Relaxed structures from a DFT study of Mo((CH3)3CN)2(HN(CH3)2)(NH2) adsorbed on Mo/N-terminated β-Mo2N(001)

They can include metastable forms and reference structures, such as a clean host or a free molecule. Learned potentials proposed many of the starting structures, and made any amorphous part.

A slab (C10H27Mo109N58), relaxed in rev-vdW-DF2 with the first 108 atoms held:
204
Lattice="12.7318 0 0 0 12.7318 0 0 0 27.5" pbc="T T F"
Mo 2.132 0 6
Mo 6.376 0 6
Mo 10.62 0 6
Mo 2.132 4.244 6
Mo 6.376 4.244 6
Mo 10.62 4.244 6
Mo 2.132 8.488 6
Mo 6.376 8.488 6
Mo 10.62 8.488 6
N 0.01 0 6.094
N 4.254 0 6.094
N 8.498 0 6.094
N 0.01 4.244 6.094
N 4.254 4.244 6.094
N 8.498 4.244 6.094
N 0.01 8.488 6.094
N 4.254 8.488 6.094
N 8.498 8.488 6.094
Mo 0.01 2.122 6.189
Mo 4.254 2.122 6.189
Mo 8.498 2.122 6.189
Mo 0.01 6.366 6.189
Mo 4.254 6.366 6.189
Mo 8.498 6.366 6.189
Mo 0.01 10.61 6.189
Mo 4.254 10.61 6.189
Mo 8.498 10.61 6.189
Mo 2.132 2.122 7.997
Mo 6.376 2.122 7.997
Mo 10.62 2.122 7.997
Mo 2.132 6.366 7.997
Mo 6.376 6.366 7.997
Mo 10.62 6.366 7.997
Mo 2.132 10.61 7.997
Mo 6.376 10.61 7.997
Mo 10.62 10.61 7.997
N 2.132 0 8.091
N 6.376 0 8.091
N 10.62 0 8.091
N 2.132 4.244 8.091
N 6.376 4.244 8.091
N 10.62 4.244 8.091
N 2.132 8.488 8.091
N 6.376 8.488 8.091
N 10.62 8.488 8.091
Mo 0.01 0 8.185
Mo 4.254 0 8.185
Mo 8.498 0 8.185
Mo 0.01 4.244 8.185
Mo 4.254 4.244 8.185
Mo 8.498 4.244 8.185
Mo 0.01 8.488 8.185
Mo 4.254 8.488 8.185
Mo 8.498 8.488 8.185
Mo 0.01 2.122 9.993
Mo 4.254 2.122 9.993
Mo 8.498 2.122 9.993
Mo 0.01 6.366 9.993
Mo 4.254 6.366 9.993
Mo 8.498 6.366 9.993
Mo 0.01 10.61 9.993
Mo 4.254 10.61 9.993
Mo 8.498 10.61 9.993
N 2.132 2.122 10.088
N 6.376 2.122 10.088
N 10.62 2.122 10.088
N 2.132 6.366 10.088
N 6.376 6.366 10.088
N 10.62 6.366 10.088
N 2.132 10.61 10.088
N 6.376 10.61 10.088
N 10.62 10.61 10.088
Mo 2.132 0 10.182
Mo 6.376 0 10.182
Mo 10.62 0 10.182
Mo 2.132 4.244 10.182
Mo 6.376 4.244 10.182
Mo 10.62 4.244 10.182
Mo 2.132 8.488 10.182
Mo 6.376 8.488 10.182
Mo 10.62 8.488 10.182
Mo 0.01 0 11.99
Mo 4.254 0 11.99
Mo 8.498 0 11.99
Mo 0.01 4.244 11.99
Mo 4.254 4.244 11.99
Mo 8.498 4.244 11.99
Mo 0.01 8.488 11.99
Mo 4.254 8.488 11.99
Mo 8.498 8.488 11.99
N 0.01 2.122 12.084
N 4.254 2.122 12.084
N 8.498 2.122 12.084
N 0.01 6.366 12.084
N 4.254 6.366 12.084
N 8.498 6.366 12.084
N 0.01 10.61 12.084
N 4.254 10.61 12.084
N 8.498 10.61 12.084
Mo 2.132 2.122 12.178
Mo 6.376 2.122 12.178
Mo 10.62 2.122 12.178
Mo 2.132 6.366 12.178
Mo 6.376 6.366 12.178
Mo 10.62 6.366 12.178
Mo 2.132 10.61 12.178
Mo 6.376 10.61 12.178
Mo 10.62 10.61 12.178
N 0.008 0 14.039
N 0.007 4.242 14.037
N 8.501 4.249 14.037
N 4.26 8.487 14.047
N 8.499 8.483 14.044
N 4.253 0.002 14.057
Mo 6.376 -0.001 14.146
N 8.497 0 14.058
N 4.251 4.25 14.068
Mo 10.632 4.239 14.064
N 0.008 8.493 14.067
Mo 2.121 8.487 14.113
Mo 10.633 8.504 14.099
Mo 2.137 12.724 14.144
Mo 10.614 12.714 14.143
Mo 0.014 2.125 14.249
Mo 2.099 4.25 14.174
Mo 6.392 4.246 14.164
Mo 0.041 6.376 14.217
Mo 4.291 6.365 14.247
Mo 8.454 6.367 14.25
Mo 6.379 8.476 14.153
Mo 4.244 2.129 14.262
Mo 8.51 2.128 14.265
Mo 0.006 10.615 14.254
Mo 4.242 10.613 14.257
Mo 8.517 10.608 14.263
Mo 10.617 2.118 15.939
Mo 0.01 0.033 16.02
Mo 2.147 2.114 15.968
Mo 6.363 2.107 15.975
Mo 2.018 6.376 16.004
Mo 6.342 6.369 15.964
Mo 4.29 8.504 16.044
Mo 8.453 8.494 16.042
Mo 2.133 10.608 15.963
Mo 6.373 10.614 15.963
Mo 10.633 10.603 15.972
Mo 4.256 0.006 16.056
Mo 8.505 0.01 16.054
Mo 4.265 4.239 16.069
Mo 0.086 4.342 16.144
Mo 8.457 4.254 16.058
Mo 10.669 6.337 16.12
N 10.615 4.173 16.158
Mo 0.026 8.382 16.234
N 2.179 8.508 16.229
N 10.575 8.525 16.209
N 2.131 0.006 16.306
N 10.622 0.006 16.305
N 2.191 4.22 16.326
N 6.362 4.237 16.328
N 6.371 8.486 16.348
N 6.38 12.725 16.304
H 11.591 10.945 18.001
H 8.134 5.155 18.057
N 10.719 6.234 18.113
H 1.205 10.873 18.148
Mo 12.633 6.451 18.175
N 0.027 4.241 18.277
N 0.027 8.405 18.26
H 8.38 7.524 18.495
H 0.833 3.717 18.637
H 11.921 3.758 18.615
H 9.408 3.93 18.569
H 3.006 7.7 18.564
H 2.326 5.399 18.739
H 10.508 9.706 18.773
C 8.838 4.825 18.863
C 11.392 10.343 18.919
C 9.765 6.007 19.206
C 12.647 9.498 19.226
C 1.151 10.412 19.159
H 2.084 9.864 19.344
N 1.897 6.091 19.378
C 8.909 7.262 19.433
C 2.888 7.181 19.525
H 8.195 4.55 19.715
H 9.526 8.116 19.738
H 11.179 11.071 19.718
H 3.867 6.781 19.843
H 1.077 11.244 19.878
H 8.142 7.085 20.204
H 2.53 7.894 20.278
H 11.004 4.67 20.424
C 10.517 5.652 20.505
H 1.011 4.584 20.59
C 1.684 5.442 20.693
H 11.288 6.404 20.732
C 12.499 8.961 20.662
H 11.548 8.423 20.775
H 0.59 8.278 20.917
H 2.642 5.104 21.125
H 9.823 5.618 21.359
H 1.227 6.165 21.383
H 12.507 9.787 21.389

A slab (C10H27Mo109N58), relaxed in rev-vdW-DF2 with the first 108 atoms held:
204
Lattice="12.7318 0 0 0 12.7318 0 0 0 27.5" pbc="T T F"
Mo 2.132 0 6
Mo 6.376 0 6
Mo 10.62 0 6
Mo 2.132 4.244 6
Mo 6.376 4.244 6
Mo 10.62 4.244 6
Mo 2.132 8.488 6
Mo 6.376 8.488 6
Mo 10.62 8.488 6
N 0.01 0 6.094
N 4.254 0 6.094
N 8.498 0 6.094
N 0.01 4.244 6.094
N 4.254 4.244 6.094
N 8.498 4.244 6.094
N 0.01 8.488 6.094
N 4.254 8.488 6.094
N 8.498 8.488 6.094
Mo 0.01 2.122 6.189
Mo 4.254 2.122 6.189
Mo 8.498 2.122 6.189
Mo 0.01 6.366 6.189
Mo 4.254 6.366 6.189
Mo 8.498 6.366 6.189
Mo 0.01 10.61 6.189
Mo 4.254 10.61 6.189
Mo 8.498 10.61 6.189
Mo 2.132 2.122 7.997
Mo 6.376 2.122 7.997
Mo 10.62 2.122 7.997
Mo 2.132 6.366 7.997
Mo 6.376 6.366 7.997
Mo 10.62 6.366 7.997
Mo 2.132 10.61 7.997
Mo 6.376 10.61 7.997
Mo 10.62 10.61 7.997
N 2.132 0 8.091
N 6.376 0 8.091
N 10.62 0 8.091
N 2.132 4.244 8.091
N 6.376 4.244 8.091
N 10.62 4.244 8.091
N 2.132 8.488 8.091
N 6.376 8.488 8.091
N 10.62 8.488 8.091
Mo 0.01 0 8.185
Mo 4.254 0 8.185
Mo 8.498 0 8.185
Mo 0.01 4.244 8.185
Mo 4.254 4.244 8.185
Mo 8.498 4.244 8.185
Mo 0.01 8.488 8.185
Mo 4.254 8.488 8.185
Mo 8.498 8.488 8.185
Mo 0.01 2.122 9.993
Mo 4.254 2.122 9.993
Mo 8.498 2.122 9.993
Mo 0.01 6.366 9.993
Mo 4.254 6.366 9.993
Mo 8.498 6.366 9.993
Mo 0.01 10.61 9.993
Mo 4.254 10.61 9.993
Mo 8.498 10.61 9.993
N 2.132 2.122 10.088
N 6.376 2.122 10.088
N 10.62 2.122 10.088
N 2.132 6.366 10.088
N 6.376 6.366 10.088
N 10.62 6.366 10.088
N 2.132 10.61 10.088
N 6.376 10.61 10.088
N 10.62 10.61 10.088
Mo 2.132 0 10.182
Mo 6.376 0 10.182
Mo 10.62 0 10.182
Mo 2.132 4.244 10.182
Mo 6.376 4.244 10.182
Mo 10.62 4.244 10.182
Mo 2.132 8.488 10.182
Mo 6.376 8.488 10.182
Mo 10.62 8.488 10.182
Mo 0.01 0 11.99
Mo 4.254 0 11.99
Mo 8.498 0 11.99
Mo 0.01 4.244 11.99
Mo 4.254 4.244 11.99
Mo 8.498 4.244 11.99
Mo 0.01 8.488 11.99
Mo 4.254 8.488 11.99
Mo 8.498 8.488 11.99
N 0.01 2.122 12.084
N 4.254 2.122 12.084
N 8.498 2.122 12.084
N 0.01 6.366 12.084
N 4.254 6.366 12.084
N 8.498 6.366 12.084
N 0.01 10.61 12.084
N 4.254 10.61 12.084
N 8.498 10.61 12.084
Mo 2.132 2.122 12.178
Mo 6.376 2.122 12.178
Mo 10.62 2.122 12.178
Mo 2.132 6.366 12.178
Mo 6.376 6.366 12.178
Mo 10.62 6.366 12.178
Mo 2.132 10.61 12.178
Mo 6.376 10.61 12.178
Mo 10.62 10.61 12.178
N 4.26 0.001 14.047
N 8.503 0.003 14.043
N 4.261 4.243 14.046
N 8.503 4.241 14.043
N 0.007 8.488 14.043
Mo 6.378 0.006 14.146
N 0.014 4.248 14.056
Mo 6.379 4.238 14.146
Mo 2.118 4.256 14.105
Mo 10.641 4.253 14.121
N 4.253 8.488 14.059
Mo 6.376 8.488 14.141
N 8.501 8.488 14.059
N 0.014 12.727 14.057
Mo 2.118 12.719 14.106
Mo 10.641 12.722 14.12
Mo 0.037 2.122 14.227
Mo 4.316 2.122 14.23
Mo 8.457 2.122 14.249
Mo 2.136 8.488 14.151
Mo 10.614 8.488 14.159
Mo 0.015 6.364 14.259
Mo 4.238 6.366 14.257
Mo 8.507 6.365 14.26
Mo 0.015 10.611 14.259
Mo 4.238 10.609 14.257
Mo 8.507 10.61 14.26
Mo 4.289 -0.001 16.045
Mo 1.986 2.122 15.98
Mo 6.362 2.122 15.974
Mo 10.671 2.122 16.042
Mo 4.289 4.245 16.044
Mo 8.438 4.263 16.038
Mo 2.14 6.363 15.966
Mo 6.372 6.374 15.964
Mo 10.633 6.352 15.974
Mo 0.021 8.487 16.023
Mo 2.14 10.613 15.966
Mo 6.372 10.602 15.964
Mo 10.633 10.624 15.974
Mo 8.437 12.713 16.037
Mo 4.239 8.488 16.058
Mo 8.486 8.488 16.055
Mo 0.029 0.078 16.23
Mo 0.029 4.166 16.23
N 2.185 4.27 16.228
N 10.573 4.26 16.218
N 2.184 12.704 16.229
N 10.573 12.716 16.216
N 6.37 -0.001 16.341
N 6.37 4.245 16.341
N 2.124 8.487 16.326
N 6.366 8.488 16.301
N 10.618 8.488 16.308
Mo 0.198 2.12 18.128
H 3.019 2.083 18.077
H 11.218 6.471 18.121
H 11.213 10.497 18.114
N 10.763 2.123 18.152
N 12.723 0.161 18.275
N 12.729 4.079 18.273
H 10.34 1.292 18.571
H 10.342 2.954 18.57
H 0.895 6.59 18.562
H 0.89 10.385 18.571
H 10.195 5.075 18.676
H 10.185 11.896 18.655
N 2.439 2.117 18.948
C 10.995 11.214 18.945
H 2.684 4.203 18.972
C 11.008 5.758 18.957
H 2.656 0.033 19.079
C 12.317 5.025 19.318
C 12.3 11.947 19.316
C 0.661 6.109 19.529
C 0.641 10.862 19.538
C 2.889 3.348 19.627
C 2.858 0.915 19.697
H 3.971 3.299 19.84
H 10.661 6.386 19.794
H 10.639 10.589 19.78
H 3.936 0.961 19.929
H 1.587 5.698 19.948
H 1.562 11.271 19.971
H 0.292 6.889 20.216
H 0.263 10.079 20.215
H 11.202 0.664 20.547
H 2.295 0.841 20.637
H 2.346 3.474 20.574
H 11.235 3.571 20.556
C 12.085 4.266 20.641
C 12.054 12.704 20.638
H 0.21 0.56 20.919
H 0.245 3.681 20.913
H 11.872 4.963 21.466
H 11.836 12.005 21.459

A slab (C10H27Mo109N58), relaxed in rev-vdW-DF2 with the first 108 atoms held:
204
Lattice="12.7318 0 0 0 12.7318 0 0 0 27.5" pbc="T T F"
Mo 2.132 0 6
Mo 6.376 0 6
Mo 10.62 0 6
Mo 2.132 4.244 6
Mo 6.376 4.244 6
Mo 10.62 4.244 6
Mo 2.132 8.488 6
Mo 6.376 8.488 6
Mo 10.62 8.488 6
N 0.01 0 6.094
N 4.254 0 6.094
N 8.498 0 6.094
N 0.01 4.244 6.094
N 4.254 4.244 6.094
N 8.498 4.244 6.094
N 0.01 8.488 6.094
N 4.254 8.488 6.094
N 8.498 8.488 6.094
Mo 0.01 2.122 6.189
Mo 4.254 2.122 6.189
Mo 8.498 2.122 6.189
Mo 0.01 6.366 6.189
Mo 4.254 6.366 6.189
Mo 8.498 6.366 6.189
Mo 0.01 10.61 6.189
Mo 4.254 10.61 6.189
Mo 8.498 10.61 6.189
Mo 2.132 2.122 7.997
Mo 6.376 2.122 7.997
Mo 10.62 2.122 7.997
Mo 2.132 6.366 7.997
Mo 6.376 6.366 7.997
Mo 10.62 6.366 7.997
Mo 2.132 10.61 7.997
Mo 6.376 10.61 7.997
Mo 10.62 10.61 7.997
N 2.132 0 8.091
N 6.376 0 8.091
N 10.62 0 8.091
N 2.132 4.244 8.091
N 6.376 4.244 8.091
N 10.62 4.244 8.091
N 2.132 8.488 8.091
N 6.376 8.488 8.091
N 10.62 8.488 8.091
Mo 0.01 0 8.185
Mo 4.254 0 8.185
Mo 8.498 0 8.185
Mo 0.01 4.244 8.185
Mo 4.254 4.244 8.185
Mo 8.498 4.244 8.185
Mo 0.01 8.488 8.185
Mo 4.254 8.488 8.185
Mo 8.498 8.488 8.185
Mo 0.01 2.122 9.993
Mo 4.254 2.122 9.993
Mo 8.498 2.122 9.993
Mo 0.01 6.366 9.993
Mo 4.254 6.366 9.993
Mo 8.498 6.366 9.993
Mo 0.01 10.61 9.993
Mo 4.254 10.61 9.993
Mo 8.498 10.61 9.993
N 2.132 2.122 10.088
N 6.376 2.122 10.088
N 10.62 2.122 10.088
N 2.132 6.366 10.088
N 6.376 6.366 10.088
N 10.62 6.366 10.088
N 2.132 10.61 10.088
N 6.376 10.61 10.088
N 10.62 10.61 10.088
Mo 2.132 0 10.182
Mo 6.376 0 10.182
Mo 10.62 0 10.182
Mo 2.132 4.244 10.182
Mo 6.376 4.244 10.182
Mo 10.62 4.244 10.182
Mo 2.132 8.488 10.182
Mo 6.376 8.488 10.182
Mo 10.62 8.488 10.182
Mo 0.01 0 11.99
Mo 4.254 0 11.99
Mo 8.498 0 11.99
Mo 0.01 4.244 11.99
Mo 4.254 4.244 11.99
Mo 8.498 4.244 11.99
Mo 0.01 8.488 11.99
Mo 4.254 8.488 11.99
Mo 8.498 8.488 11.99
N 0.01 2.122 12.084
N 4.254 2.122 12.084
N 8.498 2.122 12.084
N 0.01 6.366 12.084
N 4.254 6.366 12.084
N 8.498 6.366 12.084
N 0.01 10.61 12.084
N 4.254 10.61 12.084
N 8.498 10.61 12.084
Mo 2.132 2.122 12.178
Mo 6.376 2.122 12.178
Mo 10.62 2.122 12.178
Mo 2.132 6.366 12.178
Mo 6.376 6.366 12.178
Mo 10.62 6.366 12.178
Mo 2.132 10.61 12.178
Mo 6.376 10.61 12.178
Mo 10.62 10.61 12.178
N 0.013 0.006 14.043
N 4.254 -0.001 14.03
N 0.015 4.24 14.039
N 8.504 4.242 14.046
N 4.252 8.49 14.038
N 8.495 0.004 14.063
Mo 6.364 4.24 14.138
Mo 2.149 4.253 14.085
N 4.255 4.25 14.073
N 0.008 8.488 14.059
Mo 2.126 8.482 14.139
Mo 6.382 8.483 14.143
N 8.495 8.488 14.056
Mo 10.62 8.484 14.146
Mo 2.149 12.722 14.085
Mo 6.344 0.011 14.167
Mo 10.628 0.004 14.159
Mo 4.294 2.134 14.22
Mo 8.534 2.119 14.247
Mo 12.699 2.122 14.247
Mo 10.636 4.236 14.152
Mo 4.252 10.612 14.249
Mo 0.029 6.361 14.266
Mo 4.254 6.37 14.254
Mo 8.501 6.367 14.257
Mo 0.026 10.613 14.263
Mo 8.482 10.613 14.26
Mo 6.25 2.112 16.027
Mo 10.58 2.115 15.959
Mo 8.537 4.257 16.038
Mo 2.135 6.36 15.958
Mo 6.356 6.37 15.972
Mo 10.613 6.372 15.968
Mo 4.244 8.517 16.018
Mo 2.121 10.609 15.952
Mo 6.386 10.607 15.968
Mo 10.61 10.599 15.972
Mo 12.708 12.728 16.047
Mo 4.291 0.094 16.142
Mo 2.184 2.118 16.09
Mo 12.707 4.233 16.053
Mo 0.029 8.489 16.055
Mo 8.514 8.502 16.054
Mo 8.516 12.711 16.063
Mo 4.317 4.147 16.242
N 2.113 4.299 16.192
N 2.112 12.671 16.188
N 10.618 4.243 16.334
N 6.451 4.255 16.251
N 2.139 8.491 16.315
N 6.382 8.503 16.289
N 10.635 8.485 16.304
N 6.421 12.703 16.313
N 10.613 12.726 16.337
H 5.347 6.764 17.872
N 2.231 2.093 18.088
H 12.39 3.225 18.09
H 12.499 0.886 18.235
Mo 4.144 2.216 18.174
N 4.197 0.029 18.271
N 4.403 4.16 18.301
H 2.975 6.421 18.29
H 6.643 5.675 18.587
H 3.332 12.325 18.605
H 7.786 1.996 18.678
H 4.979 12.235 18.665
H 7.028 3.589 18.844
H 0.948 4.328 18.756
C 5.706 6.22 18.782
C 0.342 3.43 18.948
H 0.987 0.015 19.239
C 0.372 0.924 19.167
C 1.237 2.196 19.161
C 4.572 5.279 19.236
C 3.262 6.086 19.307
C 7.225 2.646 19.365
H 5.919 7.005 19.525
H 6.728 0.026 19.674
N 5.943 1.988 19.715
H 2.443 5.479 19.717
H 12.421 3.625 19.814
H 3.38 6.989 19.928
H 12.383 0.933 20.001
H 7.838 2.832 20.269
C 6.234 0.703 20.386
H 5.494 2.59 20.414
C 1.94 2.314 20.524
H 2.5 3.256 20.582
H 5.306 0.242 20.746
H 2.634 1.469 20.676
C 4.919 4.842 20.679
H 5.955 4.479 20.753
H 4.223 4.075 21.051
H 6.917 0.857 21.24
H 1.209 2.302 21.347
H 4.841 5.705 21.357

A slab (C10H27Mo109N58), relaxed in rev-vdW-DF2 with the first 108 atoms held:
204
Lattice="12.7318 0 0 0 12.7318 0 0 0 27.5" pbc="T T F"
Mo 2.132 0 6
Mo 6.376 0 6
Mo 10.62 0 6
Mo 2.132 4.244 6
Mo 6.376 4.244 6
Mo 10.62 4.244 6
Mo 2.132 8.488 6
Mo 6.376 8.488 6
Mo 10.62 8.488 6
N 0.01 0 6.094
N 4.254 0 6.094
N 8.498 0 6.094
N 0.01 4.244 6.094
N 4.254 4.244 6.094
N 8.498 4.244 6.094
N 0.01 8.488 6.094
N 4.254 8.488 6.094
N 8.498 8.488 6.094
Mo 0.01 2.122 6.189
Mo 4.254 2.122 6.189
Mo 8.498 2.122 6.189
Mo 0.01 6.366 6.189
Mo 4.254 6.366 6.189
Mo 8.498 6.366 6.189
Mo 0.01 10.61 6.189
Mo 4.254 10.61 6.189
Mo 8.498 10.61 6.189
Mo 2.132 2.122 7.997
Mo 6.376 2.122 7.997
Mo 10.62 2.122 7.997
Mo 2.132 6.366 7.997
Mo 6.376 6.366 7.997
Mo 10.62 6.366 7.997
Mo 2.132 10.61 7.997
Mo 6.376 10.61 7.997
Mo 10.62 10.61 7.997
N 2.132 0 8.091
N 6.376 0 8.091
N 10.62 0 8.091
N 2.132 4.244 8.091
N 6.376 4.244 8.091
N 10.62 4.244 8.091
N 2.132 8.488 8.091
N 6.376 8.488 8.091
N 10.62 8.488 8.091
Mo 0.01 0 8.185
Mo 4.254 0 8.185
Mo 8.498 0 8.185
Mo 0.01 4.244 8.185
Mo 4.254 4.244 8.185
Mo 8.498 4.244 8.185
Mo 0.01 8.488 8.185
Mo 4.254 8.488 8.185
Mo 8.498 8.488 8.185
Mo 0.01 2.122 9.993
Mo 4.254 2.122 9.993
Mo 8.498 2.122 9.993
Mo 0.01 6.366 9.993
Mo 4.254 6.366 9.993
Mo 8.498 6.366 9.993
Mo 0.01 10.61 9.993
Mo 4.254 10.61 9.993
Mo 8.498 10.61 9.993
N 2.132 2.122 10.088
N 6.376 2.122 10.088
N 10.62 2.122 10.088
N 2.132 6.366 10.088
N 6.376 6.366 10.088
N 10.62 6.366 10.088
N 2.132 10.61 10.088
N 6.376 10.61 10.088
N 10.62 10.61 10.088
Mo 2.132 0 10.182
Mo 6.376 0 10.182
Mo 10.62 0 10.182
Mo 2.132 4.244 10.182
Mo 6.376 4.244 10.182
Mo 10.62 4.244 10.182
Mo 2.132 8.488 10.182
Mo 6.376 8.488 10.182
Mo 10.62 8.488 10.182
Mo 0.01 0 11.99
Mo 4.254 0 11.99
Mo 8.498 0 11.99
Mo 0.01 4.244 11.99
Mo 4.254 4.244 11.99
Mo 8.498 4.244 11.99
Mo 0.01 8.488 11.99
Mo 4.254 8.488 11.99
Mo 8.498 8.488 11.99
N 0.01 2.122 12.084
N 4.254 2.122 12.084
N 8.498 2.122 12.084
N 0.01 6.366 12.084
N 4.254 6.366 12.084
N 8.498 6.366 12.084
N 0.01 10.61 12.084
N 4.254 10.61 12.084
N 8.498 10.61 12.084
Mo 2.132 2.122 12.178
Mo 6.376 2.122 12.178
Mo 10.62 2.122 12.178
Mo 2.132 6.366 12.178
Mo 6.376 6.366 12.178
Mo 10.62 6.366 12.178
Mo 2.132 10.61 12.178
Mo 6.376 10.61 12.178
Mo 10.62 10.61 12.178
N 0.01 0.001 14.017
N 4.248 0.008 14.049
N 8.504 0.008 14.049
N 0.01 4.251 14.036
N 0.01 8.495 14.046
Mo 2.105 0.007 14.129
Mo 10.647 0.007 14.128
N 4.248 4.238 14.054
N 8.503 4.238 14.054
Mo 2.117 4.268 14.122
Mo 10.635 4.268 14.121
Mo 2.132 8.492 14.129
N 4.255 8.49 14.052
Mo 6.376 8.491 14.146
N 8.496 8.49 14.052
Mo 10.62 8.492 14.129
Mo 6.376 0.01 14.166
Mo 0.01 2.108 14.236
Mo 6.376 4.234 14.155
Mo 0.01 6.369 14.243
Mo 4.294 2.12 14.258
Mo 8.457 2.12 14.258
Mo 4.233 6.365 14.256
Mo 8.519 6.365 14.256
Mo 0.01 10.608 14.258
Mo 4.231 10.614 14.261
Mo 8.521 10.614 14.261
Mo 6.376 2.128 15.959
Mo 4.29 4.257 16.048
Mo 8.462 4.257 16.048
Mo 2.151 6.377 15.968
Mo 6.376 6.377 15.965
Mo 10.601 6.377 15.968
Mo 0.01 8.467 16.043
Mo 4.245 8.486 16.048
Mo 8.507 8.486 16.048
Mo 2.15 10.595 15.96
Mo 6.376 10.596 15.967
Mo 10.602 10.596 15.96
Mo 0.01 0.087 16.12
Mo 0.01 4.121 16.058
Mo 4.279 12.718 16.062
Mo 8.473 12.718 16.062
Mo 2.113 2.125 16.185
Mo 10.638 2.125 16.184
N 2.166 4.308 16.249
N 10.586 4.308 16.248
N 2.157 12.673 16.237
N 10.595 12.673 16.236
N 6.376 4.246 16.346
N 2.131 8.49 16.303
N 6.376 8.484 16.299
N 10.621 8.49 16.303
N 6.376 12.727 16.331
H 0.01 5.349 17.806
Mo 0.01 2.208 18.067
N 0.01 0.077 18.236
H 4.421 0.634 18.182
H 8.327 0.636 18.181
N 1.962 2.092 18.253
N 10.789 2.091 18.251
H 4.475 3.032 18.563
H 8.277 3.033 18.562
N 0.01 4.609 18.579
H 2.107 4.761 18.733
H 10.645 4.768 18.729
H 3.01 12.324 18.678
H 9.739 12.325 18.674
H 0.842 12.388 18.654
H 11.911 12.386 18.655
C 3.672 0.412 18.983
C 9.077 0.413 18.98
C 2.912 1.714 19.312
C 9.839 1.714 19.309
C 1.225 4.976 19.344
C 11.527 4.978 19.343
C 3.974 2.811 19.524
C 8.778 2.812 19.523
H 1.2 6.051 19.601
H 11.554 6.051 19.604
H 4.268 0.073 19.846
H 8.483 0.073 19.844
H 3.541 3.739 19.917
H 9.211 3.74 19.916
H 4.745 2.467 20.233
H 8.007 2.468 20.232
H 1.264 4.387 20.269
H 11.484 4.384 20.265
H 1.462 0.63 20.555
H 11.286 0.625 20.552
C 2.144 1.489 20.632
C 10.607 1.487 20.629
H 1.546 2.377 20.889
H 11.21 2.373 20.884
H 2.84 1.298 21.463
H 9.912 1.3 21.462
